Relaxed surfaces of Sc4Ta2C5 (P-3m1)

Miller indices refer to the conventional cell with roughly a = 3.2 Å, c = 32.0 Å. A slab's termination, or an adsorbate's site, needn't be the most stable one. Unless it was free, the lattice is the bulk crystal's, which may come from another functional.

A (0001) slab (10 C, 8 Sc and 4 Ta atoms, net moment 2.3 μB), relaxed in r2SCAN with the first 15 atoms held:
22
Lattice="3.2273 0 0 -1.6136 2.7949 0 0 0 44.004" pbc="T T F"
Sc 0 0 12.963
C 0 1.863 14.202
Ta 1.614 0.932 15.54
C 0 0 16.693
Sc 0 1.863 18.145
C 1.614 0.932 19.506
Ta 0 0 20.759
C 0 1.863 21.958
Sc 1.614 0.932 23.405
C 0 0 24.759
Sc 0 1.863 26.112
C 1.614 0.932 27.559
Ta 0 0 28.758
C 0 1.863 30.012
Sc 1.614 0.932 31.373
Sc 1.614 0.932 7.481
C 0 0 8.692
Sc 0 1.863 9.969
C 0 0 32.824
Ta 0 1.863 33.977
C 1.614 0.932 35.323
Sc 0 0 36.533
